Relaxed crystal structures

HfTa2Se6 (C2/m), relaxed in r2SCAN:
{"group": "C2/m", "cell": {"a": 14.402, "b": 3.583, "c": 9.01, "beta": 110.69}, "sites": [["Hf", "2a", 0, 0, 0], ["Ta", "4i", 0.3276, 0, 0.656], ["Se", "4i", 0.0342, 0, 0.3109], ["Se", "4i", 0.3066, 0, 0.3602], ["Se", "4i", 0.3588, 0, 0.9635]]}

HfTaSe4 (P3m1), relaxed in r2SCAN:
{"group": "P3m1", "cell": {"a": 3.606, "c": 13.436}, "sites": [["Hf", "1a", 0, 0, 0], ["Ta", "1b", "1/3", "2/3", 0.5001], ["Se", "1b", "1/3", "2/3", 0.1206], ["Se", "1c", "2/3", "1/3", 0.8793], ["Se", "1a", 0, 0, 0.3792], ["Se", "1a", 0, 0, 0.6208]]}
